Relaxed structures from a DFT study of an O vacancy holding one H in amorphous InGaZnO4 of low density (5.24 g/cm³)

They can include metastable forms and reference structures, such as a clean host or a free molecule. Learned potentials proposed many of the starting structures, and made any amorphous part.

A periodic cell (Ga24HIn24O95Zn24, charge +1), relaxed in r2SCAN:
168
Lattice="13.4899 0 0 0 13.4899 0 0 0 13.4899" pbc="T T T"
O 11.792 0.216 0.004
Ga 0.158 4.164 0.043
In 4.902 2.79 0.096
O 11.587 8.249 0.082
O 10.112 11.215 0.333
O 5.576 0.723 0.451
O 9.316 2.78 0.628
Zn 8.229 12.124 0.564
In 7.584 1.611 0.671
O 7.123 10.549 0.675
O 2.982 2.135 0.784
Ga 7.572 7.37 0.847
O 7.811 5.564 0.988
O 0.562 9.187 1.277
In 3.811 0.156 1.508
O 8.807 0.161 1.52
O 2.583 6.65 1.542
O 10.758 4.903 1.579
Zn 2.41 8.657 1.624
O 6.287 2.982 1.716
Zn 0.73 6.113 1.691
Ga 12.432 8.463 1.723
O 3.452 10.294 1.713
Zn 10.732 0.481 1.842
O 0.679 4.096 1.793
Ga 9.941 3.385 2.238
H 5.234 5.514 2.231
Ga 10.461 10.989 2.177
Ga 7.308 10.073 2.4
O 7.451 8.157 2.49
In 1.858 2.669 2.695
In 6.871 4.682 2.724
O 12.775 6.908 2.668
O 11.137 2.14 2.799
O 11.301 9.451 2.757
O 11.338 12.404 2.884
O 2.491 0.71 3.016
Ga 11.342 5.82 3.057
O 8.932 10.477 3.074
In 3.657 5.774 3.201
Ga 4.245 10.785 3.307
O 4.561 12.63 3.257
O 8.609 3.754 3.438
O 4.136 7.795 3.437
O 5.897 9.951 3.524
O 3.382 3.745 3.574
Ga 5.959 7.96 3.75
Zn 9.694 8.719 3.748
O 10.194 6.865 4.122
O 0.459 2.217 4.191
Ga 12.187 2.736 4.215
O 6.825 6.183 4.28
Ga 3.638 0.335 4.411
O 11.824 4.562 4.359
Zn 11.959 11.817 4.552
O 3.176 10.32 4.697
Zn 8.938 3.371 5.178
Zn 3.513 8.512 5.248
O 4.448 1.726 5.292
O 3.736 5.588 5.349
Zn 8.604 6.401 5.291
Ga 3.935 3.542 5.429
O 11.775 1.514 5.547
O 0.115 12.24 5.493
O 5.597 8.181 5.607
O 8.727 8.882 5.581
In 0.366 0.784 5.726
Zn 2.095 11.466 5.782
O 11.418 10.647 5.976
O 2.791 13.267 5.953
O 9.692 4.945 6.147
In 11.577 5.947 6.131
O 5.692 3.961 6.238
In 5.551 6.061 6.276
Ga 7.141 8.648 6.523
O 2.498 3.649 6.623
Zn 1.997 5.643 6.618
O 2.554 7.667 6.643
Ga 10.252 9.389 6.614
O 8.789 2.486 6.779
O 13.488 5.771 6.789
Zn 10.519 1.366 6.93
Zn 4.268 0.728 7.032
O 7.469 6.806 6.98
O 11.035 7.788 7.052
Zn 13.099 10.993 7.078
O 1.466 10.469 7.279
O 6.166 0.728 7.57
O 0.565 1.491 7.602
In 6.759 2.761 7.56
Ga 9.726 4.093 7.848
Ga 1.806 8.799 7.855
O 6.505 9.605 7.904
Ga 1.996 2.592 8.024
O 10.264 0.042 8.223
O 9.653 10.084 8.223
O 10.994 2.785 8.446
Zn 10.603 11.75 8.439
O 5.178 6.558 8.499
O 3.453 1.596 8.564
O 8.025 4.3 8.617
O 10.781 5.51 8.564
Zn 13.449 6.416 8.576
O 2.096 5.739 8.698
O 0.301 8.308 8.77
O 12.386 11.185 8.847
Zn 10.496 7.449 8.896
Zn 12.914 2.232 9.003
Ga 6.877 0.075 9.123
In 7.213 6.254 9.065
Zn 5.09 8.955 9.06
Ga 3.531 6.655 9.299
O 3.191 8.57 9.328
In 7.987 9.711 9.423
O 1.113 3.135 9.546
O 5.827 3.097 9.496
O 7.639 11.953 9.528
O 8.698 7.604 9.624
O 8.107 1.328 9.777
In 10.214 1.248 9.948
Ga 4.569 1.867 9.987
In 12.735 9.638 10.076
Zn 11.198 4.614 10.209
O 5.395 0.215 10.282
O 12.999 5.622 10.36
O 6.358 8.703 10.459
O 12.201 1.331 10.578
In 7.704 3.251 10.57
In 1.471 4.869 10.577
O 11.139 8.331 10.659
O 9.859 3.247 11.021
O 7.532 5.473 11.062
O 3.012 6.389 11.124
Ga 8.475 12.193 11.137
Zn 2.193 8.338 11.152
O 10.169 12.855 11.172
Zn 8.993 6.839 11.421
O 8.61 10.333 11.442
O 0.345 8.535 11.528
O 3.89 2.118 11.686
O 10.579 5.795 11.85
In 12.38 7.002 11.971
O 12.091 10.733 12.041
O 5.217 10.891 12.079
O 1.616 10.937 12.191
In 5.428 12.97 12.207
Ga 12.585 1.428 12.335
O 0.917 0.963 12.437
O 1.562 3.83 12.38
In 6.676 9.394 12.376
Zn 1.532 12.732 12.367
O 7.539 13.048 12.447
Ga 2.28 2.175 12.521
O 6.85 3.001 12.509
In 10.272 9.412 12.457
Ga 11.197 12.251 12.583
In 6.597 5.14 12.837
O 8.558 8.089 12.937
O 3.057 8.565 12.919
O 12.257 3.125 12.98
In 10.354 4.088 12.964
Zn 0.203 9.867 13.001
In 3.482 10.604 13.142
O 4.614 4.82 13.183
In 3.816 6.686 13.183
O 3.4 12.779 13.164
O 0.032 5.96 13.335
O 5.941 7.44 13.339

A periodic cell (Ga24HIn24O95Zn24, charge +1), relaxed in HSE06:
168
Lattice="13.4899 0 0 0 13.4899 0 0 0 13.4899" pbc="T T T"
O 11.804 0.206 0.003
Ga 0.158 4.155 0.032
In 4.898 2.802 0.08
O 11.581 8.253 0.076
O 10.113 11.219 0.339
O 5.575 0.742 0.431
O 9.28 2.817 0.618
Zn 8.228 12.134 0.565
In 7.566 1.633 0.688
O 7.139 10.542 0.681
O 2.987 2.142 0.777
Ga 7.551 7.381 0.836
O 7.772 5.577 0.984
O 0.546 9.201 1.272
In 3.825 0.179 1.506
O 8.791 0.186 1.514
O 2.583 6.646 1.549
O 10.732 4.913 1.586
Zn 2.388 8.658 1.618
O 6.265 2.992 1.711
Zn 0.728 6.091 1.687
Ga 12.427 8.466 1.715
O 3.456 10.275 1.703
O 0.697 4.072 1.775
Zn 10.722 0.478 1.859
Ga 9.904 3.403 2.227
H 5.219 5.504 2.222
Ga 10.457 10.986 2.176
Ga 7.304 10.067 2.404
O 7.432 8.155 2.481
O 12.768 6.91 2.65
In 1.855 2.662 2.714
In 6.857 4.688 2.712
O 11.098 2.159 2.792
O 11.304 9.457 2.755
O 11.332 12.394 2.894
O 2.546 0.737 3.038
Ga 11.333 5.835 3.05
O 8.928 10.475 3.066
In 3.661 5.767 3.204
O 4.581 12.624 3.214
Ga 4.243 10.783 3.291
O 8.577 3.748 3.435
O 4.148 7.769 3.44
O 5.891 9.947 3.518
O 3.342 3.762 3.594
Ga 5.959 7.955 3.748
Zn 9.702 8.73 3.762
O 10.191 6.871 4.125
O 0.405 2.188 4.158
Ga 12.154 2.769 4.186
O 6.826 6.174 4.272
Ga 3.708 0.326 4.415
O 11.829 4.589 4.35
Zn 11.992 11.768 4.541
O 3.152 10.294 4.65
Zn 8.922 3.378 5.176
Zn 3.507 8.502 5.23
O 4.464 1.742 5.301
O 3.754 5.588 5.35
Zn 8.603 6.39 5.285
Ga 3.937 3.544 5.437
O 11.703 1.584 5.545
O 0.125 12.276 5.502
O 5.612 8.175 5.603
O 8.736 8.902 5.594
In 0.215 0.815 5.72
Zn 2.152 11.453 5.807
O 11.446 10.619 5.976
O 3.017 13.143 5.965
O 9.704 4.936 6.148
In 11.572 5.952 6.131
O 5.691 3.974 6.262
In 5.556 6.065 6.271
Ga 7.147 8.647 6.521
O 2.495 3.649 6.618
Zn 1.991 5.642 6.62
O 2.542 7.669 6.632
Ga 10.26 9.39 6.628
O 8.755 2.494 6.777
O 13.471 5.778 6.787
Zn 10.452 1.374 6.943
Zn 4.325 0.676 7.045
O 7.468 6.803 6.973
O 11.023 7.78 7.053
Zn 13.121 10.994 7.085
O 1.479 10.459 7.279
O 6.21 0.736 7.593
O 0.576 1.471 7.576
In 6.745 2.772 7.568
Ga 9.723 4.092 7.853
Ga 1.814 8.791 7.856
O 6.519 9.601 7.901
Ga 2.01 2.57 8.002
O 10.291 0.043 8.242
O 9.655 10.088 8.23
O 10.982 2.782 8.448
O 5.191 6.542 8.514
Zn 10.619 11.748 8.461
O 3.474 1.596 8.551
O 8.025 4.294 8.625
O 10.764 5.506 8.572
Zn 13.458 6.425 8.574
O 2.106 5.748 8.702
O 0.31 8.315 8.773
Zn 10.471 7.441 8.897
O 12.399 11.166 8.856
Zn 12.925 2.208 8.995
In 7.221 6.237 9.053
Zn 5.095 8.989 9.07
Ga 6.893 0.084 9.15
Ga 3.544 6.653 9.307
O 3.201 8.562 9.322
In 7.988 9.721 9.422
O 1.116 3.139 9.504
O 5.844 3.073 9.505
O 7.651 11.959 9.535
O 8.673 7.602 9.623
O 8.125 1.319 9.824
In 10.222 1.252 9.957
Ga 4.569 1.859 9.987
In 12.726 9.619 10.076
Zn 11.193 4.628 10.216
O 5.397 0.212 10.296
O 13.009 5.625 10.363
O 6.362 8.772 10.468
O 12.2 1.344 10.586
In 7.71 3.245 10.579
In 1.469 4.857 10.552
O 11.137 8.323 10.662
O 9.857 3.252 11.027
O 7.522 5.47 11.058
O 3.01 6.379 11.123
Ga 8.486 12.189 11.14
Zn 2.187 8.322 11.155
O 10.171 12.863 11.186
Zn 8.983 6.835 11.425
O 8.631 10.332 11.438
O 0.335 8.53 11.524
O 3.88 2.138 11.676
O 10.579 5.791 11.861
In 12.376 6.999 11.976
O 12.078 10.728 12.041
O 5.212 10.895 12.116
O 1.63 10.94 12.198
In 5.432 12.962 12.214
Ga 12.593 1.42 12.34
O 1.539 3.822 12.349
O 0.925 0.966 12.426
In 6.684 9.414 12.383
Zn 1.567 12.739 12.364
O 7.529 13.019 12.442
Ga 2.28 2.183 12.523
O 6.842 3.016 12.509
In 10.274 9.411 12.456
Ga 11.195 12.246 12.588
In 6.593 5.143 12.826
O 8.555 8.092 12.937
O 3.055 8.558 12.915
O 12.254 3.112 12.992
In 10.365 4.079 12.96
Zn 0.204 9.874 12.987
O 4.62 4.836 13.185
In 3.819 6.693 13.186
In 3.477 10.597 13.15
O 3.413 12.777 13.185
O 0.004 5.945 13.341
O 5.935 7.457 13.321

A periodic cell (Ga24HIn24O95Zn24, net moment 1 μB), relaxed in r2SCAN:
168
Lattice="13.4899 0 0 0 13.4899 0 0 0 13.4899" pbc="T T T"
O 11.846 0.162 0.002
In 4.938 2.853 0.081
Ga 0.134 4.156 0.075
O 11.607 8.282 0.074
O 10.108 11.192 0.339
O 5.596 0.769 0.418
In 7.616 1.596 0.624
O 9.346 2.76 0.578
O 7.12 10.464 0.616
Zn 8.212 12.082 0.665
O 3.027 2.188 0.794
Ga 7.705 7.406 0.886
O 7.798 5.575 1.064
O 0.457 9.211 1.422
In 3.853 0.224 1.503
O 8.879 0.193 1.456
O 2.568 6.73 1.477
O 10.785 4.824 1.571
O 6.291 2.952 1.74
Zn 0.712 6.159 1.684
Zn 10.808 0.38 1.817
O 0.66 4.093 1.82
Ga 12.304 8.468 1.778
O 3.248 10.41 1.8
Zn 2.274 8.707 1.986
Ga 10.087 3.221 2.183
Ga 10.318 10.992 2.243
Ga 7.327 10.019 2.37
H 5.588 6.857 2.523
O 7.966 8.255 2.467
O 11.357 2.04 2.697
In 1.924 2.728 2.712
O 12.713 6.91 2.677
O 10.994 9.345 2.742
In 7.055 4.501 2.767
O 11.41 12.307 2.86
O 2.519 0.745 3
O 8.655 11.063 2.952
Ga 11.386 5.702 3.052
O 5.708 9.811 3.211
Ga 4.176 10.897 3.312
O 4.608 12.698 3.267
O 8.768 3.446 3.409
Ga 5.291 8.013 3.506
O 3.437 3.852 3.59
In 2.826 5.905 3.561
O 3.394 8.022 3.618
Zn 9.539 8.416 3.679
O 0.559 2.21 4.234
Ga 12.277 2.668 4.193
O 10.259 6.67 4.221
O 11.925 4.479 4.338
Ga 3.636 0.375 4.413
O 7 5.613 4.445
Zn 11.988 11.838 4.569
O 3.36 10.552 4.899
Zn 9.052 3.222 5.183
O 4.478 1.746 5.275
Zn 8.646 6.13 5.324
O 5.571 8.049 5.359
O 8.719 8.974 5.437
O 11.812 1.465 5.528
Ga 3.913 3.551 5.463
O 3.695 5.598 5.484
Zn 3.324 8.729 5.454
O 0.128 12.245 5.541
In 0.45 0.791 5.769
Zn 2.081 11.565 5.904
O 11.433 10.652 5.972
O 2.721 13.396 5.961
In 5.627 5.977 6.144
In 11.602 5.957 6.059
O 9.827 4.788 6.166
Ga 7.116 8.595 6.296
O 5.568 3.912 6.418
Ga 10.219 9.396 6.528
O 2.423 3.589 6.607
Zn 1.973 5.622 6.686
O 2.487 7.694 6.739
O 8.805 2.413 6.814
O 13.475 5.784 6.816
Zn 10.58 1.337 6.943
O 7.49 6.799 6.881
Zn 4.282 0.813 7.035
O 10.973 7.78 6.989
Zn 13.076 10.98 7.106
O 1.454 10.473 7.333
O 6.162 0.719 7.593
In 6.802 2.74 7.586
O 0.561 1.45 7.672
O 6.494 9.501 7.736
Ga 9.786 4.062 7.888
Ga 1.761 8.809 7.969
Ga 1.98 2.582 8.061
O 9.612 10.087 8.144
O 10.277 0.025 8.237
Zn 10.581 11.723 8.421
O 11.027 2.748 8.466
O 5.186 6.625 8.492
O 3.463 1.62 8.59
O 8.058 4.307 8.595
O 10.798 5.518 8.597
Zn 13.39 6.407 8.603
O 2.107 5.714 8.72
O 0.23 8.305 8.815
Zn 10.497 7.471 8.853
Zn 5.101 8.847 8.93
O 12.361 11.173 8.87
In 7.218 6.253 8.995
Zn 12.92 2.205 9.061
Ga 6.867 0.084 9.156
Ga 3.542 6.634 9.319
O 3.176 8.553 9.346
In 7.939 9.718 9.327
O 5.853 3.113 9.516
O 8.682 7.613 9.549
O 7.614 11.952 9.539
O 1.111 3.128 9.591
O 8.101 1.346 9.786
In 10.204 1.22 9.967
Ga 4.582 1.901 10.009
In 12.713 9.655 10.141
Zn 11.218 4.626 10.235
O 5.392 0.246 10.32
O 13.015 5.618 10.39
O 6.334 8.768 10.387
O 12.193 1.285 10.607
In 7.715 3.285 10.582
In 1.487 4.871 10.606
O 11.127 8.311 10.651
O 9.866 3.252 11.006
O 7.524 5.497 11.026
O 3.04 6.35 11.144
Zn 2.218 8.343 11.163
Ga 8.454 12.144 11.167
O 10.139 12.843 11.193
Zn 9.015 6.855 11.338
O 8.597 10.29 11.388
O 0.367 8.538 11.573
O 3.891 2.231 11.685
O 10.581 5.803 11.843
In 12.38 7.013 11.977
O 12.072 10.709 12.04
O 5.162 10.891 12.111
In 5.43 12.941 12.224
In 6.634 9.377 12.337
O 1.546 10.964 12.349
Ga 12.592 1.416 12.355
O 1.556 3.863 12.424
O 0.933 1.004 12.472
Ga 2.294 2.216 12.547
O 6.879 3.076 12.532
In 10.237 9.407 12.466
Zn 1.5 12.756 12.49
O 7.532 13.004 12.485
Ga 11.177 12.223 12.593
In 6.632 5.254 12.845
O 3.21 8.615 12.788
In 10.352 4.104 12.95
O 8.614 8.03 12.877
O 12.249 3.119 12.969
Zn 0.164 9.824 13.092
In 3.817 6.737 13.245
In 3.441 10.613 13.222
O 3.404 12.81 13.191
O 4.693 4.905 13.368
O 13.445 5.947 13.376
O 6.042 7.471 13.374

A periodic cell (Ga24HIn24O95Zn24, net moment 1 μB), relaxed in HSE06:
168
Lattice="13.4899 0 0 0 13.4899 0 0 0 13.4899" pbc="T T T"
In 4.941 2.872 0.06
Ga 0.129 4.147 0.063
O 11.611 8.291 0.066
O 10.113 11.193 0.34
O 5.601 0.789 0.406
In 7.605 1.621 0.648
O 9.324 2.788 0.579
O 7.133 10.452 0.616
Zn 8.215 12.089 0.67
O 3.042 2.208 0.785
Ga 7.702 7.421 0.875
O 7.779 5.592 1.053
O 8.871 0.218 1.449
O 0.447 9.219 1.424
In 3.871 0.256 1.499
O 2.571 6.737 1.47
O 10.78 4.818 1.582
O 6.278 2.976 1.728
Zn 0.718 6.143 1.666
Zn 10.81 0.371 1.824
O 0.674 4.076 1.797
Ga 12.303 8.464 1.772
O 3.253 10.4 1.801
Zn 2.265 8.707 1.988
Ga 10.084 3.219 2.181
Ga 10.317 10.985 2.238
Ga 7.328 10.02 2.37
H 5.608 6.866 2.529
O 7.974 8.263 2.455
O 11.342 2.037 2.706
In 1.924 2.74 2.723
In 7.081 4.506 2.743
O 12.713 6.903 2.657
O 10.991 9.34 2.732
O 8.65 11.079 2.931
O 11.407 12.291 2.865
O 2.551 0.779 2.991
Ga 11.401 5.694 3.052
O 5.709 9.825 3.208
Ga 4.175 10.907 3.307
O 4.6 12.707 3.254
O 8.756 3.421 3.397
Ga 5.287 8.031 3.504
O 3.419 3.857 3.61
In 2.805 5.906 3.582
O 3.4 8.013 3.613
Zn 9.545 8.4 3.671
O 0.547 2.184 4.222
Ga 12.271 2.66 4.193
O 10.278 6.662 4.225
O 11.931 4.472 4.338
Ga 3.649 0.389 4.409
O 7.033 5.586 4.431
Zn 12.001 11.812 4.569
O 3.348 10.551 4.881
Zn 9.032 3.232 5.178
O 4.483 1.751 5.285
Zn 8.663 6.136 5.334
O 5.599 8.036 5.346
Zn 3.286 8.728 5.433
O 8.727 8.952 5.442
O 11.806 1.472 5.537
Ga 3.916 3.555 5.472
O 3.716 5.603 5.484
O 0.13 12.252 5.544
In 0.423 0.789 5.767
Zn 2.092 11.573 5.91
O 2.746 13.391 5.949
O 11.446 10.625 5.973
In 11.602 5.948 6.058
In 5.657 5.961 6.082
O 9.834 4.779 6.169
Ga 7.12 8.586 6.3
O 5.578 3.916 6.422
Ga 10.222 9.384 6.532
O 2.435 3.599 6.618
Zn 1.976 5.629 6.698
O 2.463 7.707 6.733
O 8.78 2.413 6.805
O 13.461 5.787 6.817
Zn 10.55 1.335 6.943
O 7.472 6.782 6.88
Zn 4.285 0.794 7.041
O 10.96 7.762 6.987
Zn 13.089 10.968 7.114
O 1.471 10.476 7.338
O 6.166 0.72 7.612
In 6.793 2.736 7.588
O 0.577 1.442 7.657
O 6.505 9.494 7.733
Ga 9.778 4.052 7.89
Ga 1.769 8.816 7.981
Ga 1.985 2.579 8.057
O 9.603 10.083 8.137
O 10.283 0.021 8.246
Zn 10.585 11.716 8.421
O 11.014 2.739 8.464
O 3.464 1.62 8.593
O 8.051 4.293 8.598
O 10.768 5.507 8.607
Zn 13.404 6.426 8.601
O 5.196 6.646 8.568
O 2.111 5.729 8.732
Zn 10.465 7.456 8.849
O 0.23 8.324 8.814
Zn 5.115 8.834 8.941
O 12.358 11.152 8.874
In 7.217 6.227 8.989
Zn 12.924 2.182 9.05
Ga 6.87 0.086 9.172
In 7.938 9.728 9.326
Ga 3.541 6.639 9.353
O 3.17 8.552 9.353
O 5.865 3.087 9.519
O 8.652 7.606 9.545
O 7.622 11.958 9.543
O 1.1 3.146 9.562
O 8.108 1.338 9.812
In 10.205 1.218 9.965
Ga 4.584 1.89 10.011
In 12.694 9.641 10.143
Zn 11.207 4.64 10.243
O 5.391 0.24 10.335
O 13.014 5.631 10.388
O 6.339 8.847 10.4
O 12.185 1.293 10.61
In 7.716 3.275 10.588
In 1.471 4.871 10.595
O 11.12 8.301 10.654
O 9.861 3.251 11.01
O 7.523 5.488 11.024
O 3.011 6.347 11.16
Zn 2.21 8.348 11.178
Ga 8.459 12.139 11.169
O 10.133 12.855 11.206
Zn 9.011 6.852 11.338
O 8.62 10.292 11.382
O 0.353 8.541 11.57
O 3.887 2.241 11.678
O 10.581 5.793 11.858
In 12.373 7.013 11.98
O 12.057 10.707 12.033
O 5.156 10.903 12.158
In 5.434 12.938 12.234
In 6.631 9.396 12.345
Ga 12.6 1.406 12.354
O 1.533 3.851 12.397
O 1.555 10.967 12.369
O 0.943 1.007 12.461
Ga 2.297 2.224 12.549
O 6.877 3.091 12.532
In 10.237 9.407 12.465
Zn 1.531 12.763 12.497
O 7.523 12.974 12.485
Ga 11.171 12.22 12.591
In 6.633 5.266 12.834
O 3.232 8.617 12.781
In 10.36 4.09 12.945
O 8.627 8.03 12.876
O 12.244 3.102 12.977
Zn 0.156 9.831 13.086
In 3.814 6.742 13.249
In 3.436 10.611 13.237
O 3.417 12.813 13.217
O 4.699 4.92 13.328
O 13.427 5.931 13.367
O 6.051 7.482 13.36
O 11.859 0.15 13.485

A periodic cell (Ga24HIn24O95Zn24, charge -1), relaxed in r2SCAN:
168
Lattice="13.4899 0 0 0 13.4899 0 0 0 13.4899" pbc="T T T"
O 11.619 8.294 0.055
O 5.95 8.018 0.202
O 10.138 11.233 0.327
In 7.617 1.608 0.638
O 9.432 2.722 0.604
Zn 8.227 12.213 0.628
O 5.487 0.838 0.757
O 7.782 5.592 0.762
Ga 7.628 7.423 0.775
O 7.201 10.661 0.755
O 2.994 2.144 0.954
O 0.629 9.141 1.235
O 2.725 6.567 1.306
O 8.935 0.203 1.501
O 10.954 4.851 1.477
Zn 0.845 6.174 1.535
Zn 2.5 8.628 1.648
In 3.709 13.48 1.581
Ga 12.475 8.471 1.695
O 3.373 10.433 1.7
Zn 10.86 0.434 1.78
In 4.831 2.829 1.774
O 0.717 4.112 1.759
O 5.244 4.9 1.781
Ga 10.209 3.266 2.16
Ga 10.443 11.002 2.18
O 6.798 2.704 2.278
O 8.087 8.205 2.376
Ga 7.447 9.979 2.403
In 7.282 4.719 2.634
O 12.884 6.897 2.584
O 11.458 2.067 2.686
In 1.688 2.571 2.718
O 11.296 9.437 2.704
H 5.982 6.879 2.84
O 11.449 12.363 2.841
In 3.707 5.707 2.974
Ga 11.473 5.759 2.969
O 2.36 0.59 3.065
O 8.949 10.642 3.186
O 5.835 9.872 3.323
Ga 4.186 10.806 3.307
O 3.45 3.52 3.388
O 9.096 3.923 3.38
O 3.559 7.901 3.405
O 4.531 12.623 3.362
Zn 9.675 8.599 3.549
Ga 5.432 8.092 3.596
O 10.452 6.851 4.149
O 0.473 2.21 4.338
Ga 12.191 2.724 4.268
O 12.003 4.56 4.297
Ga 3.521 0.285 4.472
Zn 11.955 11.742 4.523
O 7.329 5.392 4.64
O 3.221 10.34 4.782
O 3.965 5.455 5.032
O 4.374 1.706 5.249
Zn 8.679 3.769 5.175
Zn 3.124 8.482 5.229
Ga 3.931 3.525 5.404
Zn 8.774 6.549 5.43
O 5.559 7.991 5.449
O 8.669 8.71 5.513
O 0.093 12.18 5.526
O 11.704 1.499 5.56
In 0.233 0.719 5.797
In 11.638 6.078 5.913
O 11.36 10.582 5.918
Zn 2.093 11.437 5.906
In 5.753 5.874 6.05
O 2.828 13.202 6.069
O 9.842 5.044 6.23
O 2.422 3.696 6.512
O 5.517 3.865 6.497
Ga 7.028 8.572 6.453
O 2.365 7.505 6.604
Ga 10.15 9.361 6.554
O 8.729 2.616 6.666
Zn 1.839 5.575 6.739
Zn 10.341 1.464 6.883
O 13.376 5.717 6.863
Zn 4.322 0.755 7.029
O 7.422 6.795 7.03
Zn 13.014 10.861 7.046
O 10.939 7.784 7.054
O 1.361 10.264 7.21
O 6.202 0.735 7.536
O 0.577 1.496 7.607
In 6.839 2.762 7.661
O 6.434 9.575 7.818
Ga 9.813 4.208 7.887
Ga 1.679 8.616 7.904
Ga 1.985 2.653 7.981
O 9.514 10.115 8.127
O 10.285 0.081 8.178
O 10.984 2.817 8.431
Zn 10.496 11.76 8.371
O 3.486 1.717 8.493
Zn 13.012 6.332 8.625
O 5.18 6.701 8.604
O 8.103 4.329 8.667
O 2.179 5.606 8.716
O 10.842 5.593 8.725
O 0.12 8.193 8.754
O 12.281 11.142 8.79
Zn 10.361 7.503 8.919
Zn 12.895 2.248 8.983
Zn 5.052 8.847 9.012
Ga 6.891 0.099 9.104
In 7.155 6.204 9.11
Ga 3.529 6.602 9.342
O 3.082 8.508 9.282
In 7.88 9.776 9.417
O 1.07 3.169 9.493
O 7.706 12.019 9.527
O 5.845 3.138 9.569
O 8.107 1.419 9.682
O 8.57 7.649 9.653
In 10.215 1.259 9.933
Ga 4.574 1.879 9.962
In 12.684 9.635 10.062
O 5.421 0.226 10.223
Zn 11.183 4.581 10.312
O 12.976 5.566 10.44
O 12.223 1.295 10.549
O 6.229 8.979 10.507
In 1.458 4.865 10.591
O 11.091 8.358 10.648
In 7.712 3.287 10.67
O 9.877 3.225 11.039
O 7.4 5.447 11.131
O 2.983 6.383 11.142
Zn 2.178 8.271 11.211
Ga 8.381 12.292 11.219
O 10.091 12.946 11.23
Zn 8.85 6.78 11.455
O 0.327 8.551 11.503
O 8.563 10.44 11.466
O 3.93 1.79 11.671
O 10.524 5.833 11.857
In 12.341 7.015 11.969
O 12.068 10.752 11.989
O 1.575 11.01 12.207
O 5.252 11.213 12.215
Ga 12.651 1.464 12.299
In 5.285 13.361 12.285
O 1.704 3.822 12.397
In 10.231 9.431 12.44
In 6.64 9.627 12.443
Zn 1.46 12.804 12.409
O 0.984 1.078 12.518
O 7.46 13.234 12.512
Ga 2.489 2.195 12.642
O 6.909 2.985 12.616
Ga 11.186 12.27 12.558
O 8.574 8.133 12.829
O 12.293 3.177 12.874
In 6.184 4.932 12.883
O 3.168 8.613 12.862
In 10.328 4.134 12.969
Zn 0.199 9.878 12.979
In 4.162 6.774 13.076
In 3.487 10.666 13.088
O 0.078 5.946 13.244
O 3.302 12.852 13.198
O 11.894 0.202 13.445
Ga 0.219 4.151 13.483
